Relaxed structures from a DFT study of W substituting for Ni at the Σ3 (112)[1-10] symmetric tilt grain boundary in CsCl-type NiAl

They can include metastable forms and reference structures, such as a clean host or a free molecule. Learned potentials proposed many of the starting structures, and made any amorphous part.

A bicrystal and its third vector (Al88Ni87W), relaxed in r2SCAN:
176
Lattice="8.0999 4.9602 0.0001 -8.0999 4.9602 0.0001 0 0.0004 26.0241" pbc="T T T"
Al -1.013 0.854 0
Ni -5.061 3.339 0
Ni -1.014 3.339 0
Ni 3.038 3.338 0
Al -5.064 5.814 0
Al -1.012 5.813 0
Al 3.037 5.814 0
Ni -1.013 8.298 0
Al -3.038 2.495 1.302
Al 1.012 2.498 1.305
Ni -7.09 4.945 1.262
Ni -3.038 4.944 1.261
Ni 1.015 4.945 1.262
Ni 5.062 4.942 1.26
Al -3.038 7.457 1.307
Al 1.013 7.458 1.305
Ni -1.014 1.662 2.356
Al -5.065 4.153 2.38
Al -1.011 4.153 2.38
Al 3.038 4.153 2.387
Ni -5.064 6.622 2.355
Ni -1.012 6.622 2.355
Ni 3.038 6.623 2.356
Al -1.013 9.113 2.387
Al 1.01 0.846 3.564
Ni -3.038 3.341 3.569
Ni 1.012 3.343 3.583
Ni 5.062 3.34 3.588
Al -3.038 5.805 3.558
Al 1.015 5.806 3.564
Al 5.062 5.802 3.561
Ni 1.013 8.303 3.583
Al -1.014 2.502 4.724
Al 3.034 2.502 4.729
Ni -5.062 4.99 4.726
Ni -1.013 4.99 4.726
Ni 3.039 4.987 4.742
Ni 7.086 4.987 4.742
Al -1.01 7.463 4.729
Al 3.038 7.462 4.724
Ni 1.005 1.69 5.891
Al -3.038 4.149 5.894
Al 1.01 4.159 5.915
Al 5.062 4.154 5.922
Ni -3.038 6.64 5.882
Ni 1.019 6.65 5.891
Ni 5.062 6.641 5.875
Al 1.014 9.119 5.915
Al -1.018 0.827 7.076
Ni -5.054 3.3 7.091
Ni -1.021 3.3 7.091
Ni 3.033 3.303 7.097
Al -5.067 5.789 7.06
Al -1.008 5.789 7.06
Al 3.042 5.787 7.076
Ni -1.008 8.263 7.097
Al -3.038 2.46 8.243
Ni -3.038 4.933 8.211
Al -3.038 7.435 8.247
Al 1.001 2.493 8.26
Ni 5.062 4.929 8.278
Ni -7.086 4.969 8.251
Ni 1.011 4.969 8.251
Al 1.023 7.453 8.26
Ni -1.017 1.637 9.414
Al -5.065 4.132 9.412
Al -1.01 4.132 9.412
Al 3.025 4.135 9.431
Ni -5.084 6.604 9.382
Ni -0.992 6.604 9.382
Ni 3.042 6.597 9.414
Al -1 9.095 9.431
Al -3.038 5.766 10.499
Al 1.016 0.836 10.608
Ni -3.038 3.278 10.589
Ni 5.062 3.302 10.628
Al 1.008 5.796 10.608
Al 5.062 5.765 10.607
Ni 0.984 3.339 10.665
Ni 1.04 8.3 10.665
Al -1.02 2.47 11.695
Al 2.995 2.504 11.689
Ni -5.039 4.981 11.731
Ni -1.036 4.981 11.731
Ni 3.026 5.01 11.739
Ni 7.099 5.01 11.74
Al 3.045 7.431 11.695
Al -0.97 7.465 11.689
Ni 0.974 1.638 13.012
Al -3.038 3.951 13.012
Al 0.989 4.136 13.012
Al 5.062 4.103 13.012
W -3.038 6.461 13.012
Ni 5.062 6.528 13.012
Ni 1.05 6.598 13.012
Al 1.036 9.097 13.012
Al -1.02 2.472 14.329
Al 2.995 2.507 14.335
Ni -5.039 4.983 14.291
Ni -1.036 4.983 14.291
Ni 3.026 5.012 14.283
Ni 7.099 5.012 14.283
Al 3.045 7.433 14.329
Al -0.97 7.467 14.334
Al 1.016 0.837 15.416
Ni -3.038 3.279 15.435
Ni 0.984 3.341 15.359
Ni 5.062 3.303 15.395
Al 1.008 5.797 15.416
Al 5.062 5.766 15.416
Ni 1.04 8.301 15.359
Al -3.038 5.768 15.525
Ni -1.017 1.639 16.609
Al -5.065 4.134 16.611
Al -1.01 4.134 16.611
Al 3.024 4.137 16.592
Ni -5.084 6.606 16.641
Ni -0.992 6.606 16.641
Ni 3.042 6.599 16.609
Al -1 9.097 16.592
Ni 5.062 4.93 17.746
Al -3.038 2.462 17.78
Al 1.001 2.495 17.764
Ni -3.038 4.935 17.812
Ni -7.086 4.97 17.772
Ni 1.011 4.97 17.772
Al -3.038 7.436 17.777
Al 1.023 7.455 17.764
Al -1.018 0.829 18.947
Ni -5.054 3.302 18.933
Ni -1.021 3.302 18.933
Ni 3.033 3.305 18.926
Al 3.042 5.789 18.947
Ni -1.009 8.265 18.926
Al -5.067 5.791 18.964
Al -1.008 5.791 18.964
Ni 1.005 1.691 20.132
Al -3.038 4.151 20.129
Al 1.01 4.161 20.108
Al 5.062 4.156 20.102
Ni -3.038 6.641 20.141
Ni 5.062 6.642 20.148
Ni 1.019 6.651 20.132
Al 1.014 9.121 20.108
Al -1.014 2.503 21.299
Al 3.034 2.504 21.295
Ni -5.062 4.991 21.297
Ni -1.014 4.991 21.297
Ni 3.039 4.988 21.281
Ni 7.086 4.988 21.281
Al -1.01 7.464 21.295
Al 3.038 7.463 21.299
Ni 1.011 3.344 22.44
Ni 5.062 3.341 22.435
Ni 1.013 8.304 22.44
Al 1.01 0.847 22.459
Ni -3.038 3.343 22.454
Al -3.038 5.807 22.465
Al 1.014 5.807 22.459
Al 5.062 5.804 22.462
Al -5.065 4.155 23.643
Al -1.011 4.155 23.643
Al 3.038 4.154 23.637
Al -1.013 9.115 23.637
Ni -1.014 1.664 23.668
Ni -5.064 6.623 23.669
Ni -1.012 6.623 23.668
Ni 3.038 6.624 23.668
Al -3.038 2.497 24.721
Al 1.012 2.499 24.718
Al -3.038 7.459 24.717
Al 1.013 7.46 24.718
Ni -7.09 4.946 24.761
Ni -3.038 4.946 24.762
Ni 1.015 4.946 24.761
Ni 5.062 4.944 24.762

A bicrystal and its third vector (Al44Ni43W), relaxed in r2SCAN:
88
Lattice="4.05 4.9602 0.0001 -4.05 4.9602 0.0001 0 0.0003 26.0721" pbc="T T T"
Ni -1.013 3.322 0.001
Al -1.014 5.798 0.001
Al 3.039 5.798 0.001
Ni -1.012 8.282 0.002
Al 1.013 2.485 1.307
Ni -3.037 4.93 1.264
Ni 1.012 4.932 1.261
Al 1.013 7.444 1.306
Ni -1.011 1.649 2.357
Al -1.012 4.141 2.384
Al 3.037 4.141 2.384
Ni -1.014 6.609 2.357
Ni 1.012 3.33 3.582
Al -3.037 5.795 3.565
Al 1.012 5.796 3.562
Ni 1.012 8.294 3.579
Al -1.012 2.494 4.726
Ni -1.009 4.979 4.732
Ni 3.034 4.979 4.732
Al -1.013 7.454 4.726
Ni 1.013 1.681 5.891
Al -3.038 4.152 5.906
Al 1.012 4.153 5.915
Ni 1.013 6.643 5.88
Ni -1.011 3.305 7.087
Al -1.009 5.788 7.066
Al 3.034 5.788 7.066
Ni -1.014 8.265 7.087
Ni -3.038 4.955 8.232
Al 1.012 7.442 8.24
Al 1.012 2.484 8.254
Ni 1.012 4.941 8.262
Ni -1.037 1.645 9.389
Al -1.011 4.133 9.42
Al 3.036 4.133 9.42
Ni -0.988 6.605 9.39
Al -3.037 5.791 10.51
Al 1.013 5.778 10.615
Ni 1.012 8.249 10.615
Ni 1.012 3.349 10.668
Al -1.038 2.493 11.699
Ni -1.049 4.996 11.744
Ni 3.075 4.996 11.744
Al -0.987 7.453 11.699
W 1.013 1.498 13.038
Al -3.038 3.95 13.038
Al 1.013 4.109 13.037
Ni 1.012 6.522 13.036
Ni -1.049 4.992 14.332
Ni 3.075 4.992 14.331
Al -1.038 2.49 14.376
Al -0.987 7.451 14.377
Ni 1.012 3.349 15.406
Al 1.013 5.776 15.459
Ni 1.013 8.246 15.46
Al -3.037 5.789 15.565
Ni -1.038 1.642 16.685
Al -1.011 4.13 16.655
Al 3.036 4.13 16.655
Ni -0.988 6.602 16.686
Al 1.012 2.482 17.82
Ni 1.012 4.939 17.812
Ni -3.038 4.953 17.843
Al 1.012 7.439 17.835
Ni -1.011 3.302 18.988
Al -1.009 5.786 19.009
Al 3.034 5.786 19.009
Ni -1.014 8.262 18.988
Ni 1.012 1.679 20.184
Al -3.038 4.15 20.169
Al 1.012 4.151 20.16
Ni 1.012 6.64 20.195
Al -1.012 2.492 21.349
Ni -1.009 4.977 21.342
Ni 3.033 4.977 21.342
Al -1.013 7.452 21.349
Ni 1.012 3.328 22.493
Al -3.038 5.793 22.51
Al 1.012 5.794 22.513
Ni 1.012 8.292 22.496
Ni -1.011 1.648 23.718
Al -1.012 4.139 23.691
Al 3.036 4.139 23.691
Ni -1.014 6.608 23.718
Al 1.013 2.483 24.768
Ni -3.038 4.928 24.811
Ni 1.012 4.93 24.814
Al 1.013 7.442 24.768

A bicrystal and its third vector (Al22Ni21W), relaxed in r2SCAN:
44
Lattice="4.05 0 0 0 4.9602 -0.0006 0 -0.003 26.2079" pbc="T T T"
Al 3.038 0.851 0
Ni 3.038 3.336 0
Al 1.013 2.492 1.304
Ni 1.013 4.939 1.26
Ni 3.038 1.656 2.358
Al 3.038 4.148 2.38
Al 1.013 0.842 3.561
Ni 1.013 3.337 3.578
Ni 3.038 0.024 4.73
Al 3.038 2.5 4.723
Ni 1.013 1.695 5.879
Al 1.013 4.163 5.907
Al 3.038 0.84 7.056
Ni 3.038 3.324 7.08
Al 1.013 2.497 8.248
Ni 1.013 4.959 8.245
Ni 3.038 1.642 9.358
Al 3.038 4.129 9.425
Al 1.013 0.817 10.534
Ni 1.013 3.314 10.684
Al 3.038 2.478 11.699
Ni 3.038 0.012 11.793
W 1.013 1.371 13.104
Al 1.013 3.874 13.104
Ni 3.038 0.011 14.415
Al 3.038 2.477 14.509
Ni 1.013 3.312 15.525
Al 1.013 0.815 15.674
Ni 3.038 1.639 16.849
Al 3.038 4.126 16.783
Al 1.013 2.494 17.96
Ni 1.013 4.956 17.962
Ni 3.038 3.322 19.127
Al 3.038 0.838 19.151
Ni 1.013 1.693 20.328
Al 1.013 4.161 20.3
Ni 3.038 0.022 21.478
Al 3.038 2.498 21.485
Al 1.013 0.839 22.646
Ni 1.013 3.335 22.629
Ni 3.038 1.653 23.849
Al 3.038 4.145 23.827
Al 1.013 2.489 24.903
Ni 1.013 4.936 24.947
